Relaxed structures: Cr4ZrSe8

In Cr4ZrSe8, the spins of the Cr atoms were started parallel, alternating in sign from one plane of Cr to the next, or absent. Indices refer to the conventional cell of the ordered crystal (P-3m1). The atoms, the lattice and the sizes of the moments relaxed in each state.

Cr4ZrSe8 (P-3m1), spins ferromagnetic, relaxed in PBEsol (VASP):
{"group": "P-3m1", "cell": {"a": 7.095, "c": 5.792}, "sites": [["Cr", "1a", 0, 0, 0], ["Cr", "3f", 0, 0.5, 0.5], ["Se", "2d", "1/3", "2/3", 0.2682], ["Se", "6i", 0.1764, 0.3529, 0.7704], ["Zr", "1b", 0, 0, 0.5]]}

Cr4ZrSe8 (started in P-3m1), spins alternating (10-10) planes, relaxed in PBEsol (VASP):
{"group": "C2/m", "cell": {"a": 12.137, "b": 7.084, "c": 5.832, "beta": 90.14}, "sites": [["Cr", "2a", 0, 0, 0], ["Cr", "2d", 0, 0.5, 0.5], ["Cr", "4f", 0.25, 0.25, 0.5], ["Se", "4i", 0.168, 0.5, 0.2655], ["Se", "4i", 0.1769, 0, 0.2309], ["Se", "8j", 0.0873, 0.2633, 0.7712], ["Zr", "2c", 0, 0, 0.5]]}

Cr4ZrSe8 (P-3m1), no spin, relaxed in PBEsol (VASP):
{"group": "P-3m1", "cell": {"a": 6.779, "c": 5.753}, "sites": [["Cr", "1a", 0, 0, 0], ["Cr", "3f", 0, 0.5, 0.5], ["Se", "2d", "1/3", "2/3", 0.2527], ["Se", "6i", 0.178, 0.356, 0.778], ["Zr", "1b", 0, 0, 0.5]]}
